Relaxed point defects in SnGe (F-43m)

Each is one defect in a periodic cell, named by the atoms that it adds and removes. Nearby atoms may have rearranged, and its site needn't be the most stable one. Unless it was free, the lattice is the bulk crystal's, which may come from another functional.

One interstitial H atom (Ge4HSn4), relaxed in r2SCAN with the lattice free:
9
Lattice="0.0658 0.0658 -6.1771 6.1771 -0.0659 -0.0659 0.0659 -6.1771 0.0659" pbc="T T T"
Sn 3.166 -3.08 -6.047
Ge 1.537 -4.708 -4.664
Ge 4.905 -1.341 -4.308
H 5.83 -0.415 -3.383
Sn 6.112 -3.409 -3.101
Sn 2.836 -0.133 -3.101
Ge 4.483 -4.774 -1.499
Ge 1.471 -1.762 -1.499
Sn 6.046 -0.199 -0.2
